Relaxed surfaces of CeTh7O16 (Fm-3m)

Miller indices refer to the conventional cell with roughly a = 11.2 Å. A slab's termination, or an adsorbate's site, needn't be the most stable one. Unless it was free, the lattice is the bulk crystal's, which may come from another functional.

A (111) slab (2 Ce, 32 O and 14 Th atoms), relaxed in r2SCAN with the first 32 atoms held:
48
Lattice="7.8957 0 0 -3.9478 6.8378 0 0 0 26.9209" pbc="T T F"
O 1.979 1.143 6.666
O 5.917 1.143 6.666
O 0 4.559 6.678
O 3.948 4.553 6.666
Th 0 0 7.421
Th 3.948 0.005 7.437
Th 1.978 3.417 7.437
Th 5.918 3.417 7.437
O 0 2.277 8.243
O -1.976 5.699 8.243
O 1.976 5.699 8.243
O 3.948 2.279 8.282
O 0 0 9.809
O 3.948 0.021 9.813
O 1.992 3.408 9.813
O 5.904 3.408 9.813
Th 0 2.279 10.611
Ce 3.948 2.279 10.611
Th -1.974 5.698 10.611
Th 1.974 5.698 10.611
O 1.992 1.15 11.41
O 5.904 1.15 11.41
O 3.948 4.538 11.41
O 0 4.559 11.414
O 0 2.276 13.028
O 3.948 2.279 13.007
O -1.977 5.7 13.028
O 1.977 5.7 13.028
Th 1.974 1.14 13.835
Th 5.922 1.14 13.835
Th 0 4.559 13.835
Th 3.948 4.559 13.835
O 0 0 14.666
O -1.969 3.422 14.665
O 1.969 3.422 14.665
O 0 6.833 14.665
O 1.978 1.142 16.205
O 5.917 1.142 16.205
O 0 4.559 16.235
O 3.948 4.554 16.205
Ce 0 0 16.996
Th 3.948 0.007 17.033
Th 1.98 3.415 17.033
Th 5.915 3.415 17.033
O 0 2.227 17.764
O 3.948 2.279 17.796
O -2.019 5.724 17.764
O 2.019 5.724 17.764

A (111) slab with H2O added as an adsorbate (2 Ce, 2 H, 33 O and 14 Th atoms), relaxed in r2SCAN with the first 32 atoms held:
51
Lattice="7.8957 0 0 -3.9478 6.8378 0 0 0 26.9209" pbc="T T F"
O 3.948 2.279 6.63
O 0 2.229 6.665
O -2.018 5.724 6.665
O 2.018 5.724 6.665
Ce 0 0 7.429
Th 3.948 0.009 7.397
Th 1.982 3.415 7.397
Th 5.914 3.415 7.397
O 1.981 1.144 8.215
O 5.915 1.144 8.215
O 0 4.559 8.195
O 3.948 4.551 8.215
O 0 0 9.758
O 3.948 0.003 9.779
O 1.977 3.417 9.779
O 5.919 3.417 9.779
Th 1.974 1.14 10.586
Th 5.922 1.14 10.586
Th 0 4.559 10.586
Th 3.948 4.559 10.586
O 0 2.276 11.393
O 3.948 2.279 11.414
O -1.977 5.7 11.393
O 1.977 5.7 11.393
O 1.992 1.15 13.011
O 5.904 1.15 13.011
O 3.948 4.538 13.011
O 0 4.559 13.007
Th 0 2.279 13.809
Ce 3.948 2.279 13.809
Th -1.974 5.698 13.809
Th 1.974 5.698 13.809
O 3.945 0.006 14.625
O 1.973 3.418 14.637
O 5.915 3.417 14.624
O -3.939 6.836 14.614
O 3.957 2.282 16.105
O -0.025 2.254 16.203
O -1.989 5.696 16.196
O 1.994 5.728 16.199
Th 3.941 0.008 16.984
Th 1.974 3.418 16.987
Th 5.91 3.417 16.993
Th -3.916 6.826 17.038
O 2.01 1.158 17.725
O 5.828 1.185 17.849
O 3.943 4.516 17.77
O 0.008 4.562 17.751
H 6.569 0.57 19.3
O 7.396 0.139 19.645
H 3.207 6.112 19.99

A (111) slab with H2O added as an adsorbate (2 Ce, 2 H, 33 O and 14 Th atoms), relaxed in r2SCAN with the first 32 atoms held:
51
Lattice="7.8957 0 0 -3.9478 6.8378 0 0 0 26.9209" pbc="T T F"
O 1.979 1.143 6.666
O 5.917 1.143 6.666
O 0 4.559 6.678
O 3.948 4.553 6.666
Th 0 0 7.421
Th 3.948 0.005 7.437
Th 1.978 3.417 7.437
Th 5.918 3.417 7.437
O 0 2.277 8.243
O -1.976 5.699 8.243
O 1.976 5.699 8.243
O 3.948 2.279 8.282
O 0 0 9.809
O 3.948 0.021 9.813
O 1.992 3.408 9.813
O 5.904 3.408 9.813
Th 0 2.279 10.611
Ce 3.948 2.279 10.611
Th -1.974 5.698 10.611
Th 1.974 5.698 10.611
O 1.992 1.15 11.41
O 5.904 1.15 11.41
O 3.948 4.538 11.41
O 0 4.559 11.414
O 0 2.276 13.028
O 3.948 2.279 13.007
O -1.977 5.7 13.028
O 1.977 5.7 13.028
Th 1.974 1.14 13.835
Th 5.922 1.14 13.835
Th 0 4.559 13.835
Th 3.948 4.559 13.835
O 3.954 6.825 14.637
O 3.946 0.019 14.676
O 1.979 3.415 14.666
O 5.914 3.416 14.668
O 1.918 1.143 16.235
O 5.978 1.125 16.23
O 0.007 4.564 16.193
O 3.931 4.588 16.226
Th 3.95 0.008 17.031
Th -1.967 3.421 17.036
Th 1.957 3.427 17.048
Ce 3.971 6.776 17.006
O -1.986 5.7 17.722
O 3.956 2.27 17.775
O 1.957 5.699 17.802
O -0.013 2.398 17.883
H -0.23 1.328 19.24
O -0.184 0.387 19.55
H 6.807 0.071 19.664

A (111) slab with H2O added as an adsorbate (2 Ce, 2 H, 33 O and 14 Th atoms), relaxed in r2SCAN with the first 32 atoms held:
51
Lattice="7.8957 0 0 -3.9478 6.8378 0 0 0 26.9209" pbc="T T F"
O 1.979 1.143 6.666
O 5.917 1.143 6.666
O 0 4.559 6.678
O 3.948 4.553 6.666
Th 0 0 7.421
Th 3.948 0.005 7.437
Th 1.978 3.417 7.437
Th 5.918 3.417 7.437
O 0 2.277 8.243
O -1.976 5.699 8.243
O 1.976 5.699 8.243
O 3.948 2.279 8.282
O 0 0 9.809
O 3.948 0.021 9.813
O 1.992 3.408 9.813
O 5.904 3.408 9.813
Th 0 2.279 10.611
Ce 3.948 2.279 10.611
Th -1.974 5.698 10.611
Th 1.974 5.698 10.611
O 1.992 1.15 11.41
O 5.904 1.15 11.41
O 3.948 4.538 11.41
O 0 4.559 11.414
O 0 2.276 13.028
O 3.948 2.279 13.007
O -1.977 5.7 13.028
O 1.977 5.7 13.028
Th 1.974 1.14 13.835
Th 5.922 1.14 13.835
Th 0 4.559 13.835
Th 3.948 4.559 13.835
O 3.941 0.003 14.648
O 0.001 0.006 14.661
O -1.96 3.413 14.676
O 1.964 3.417 14.665
O 1.976 1.133 16.219
O 5.914 1.109 16.229
O 3.945 4.567 16.182
O 0.013 4.591 16.254
Th 1.984 3.414 17.027
Th 5.92 3.41 17.03
Ce -3.94 6.824 16.997
Th 3.915 0.03 17.063
O -0.003 2.249 17.767
O 3.943 2.311 17.761
O -2.052 5.713 17.771
O 2.106 5.674 17.859
H 1.241 6.02 19.285
O 0.441 6.489 19.655
H -0.118 5.838 20.088
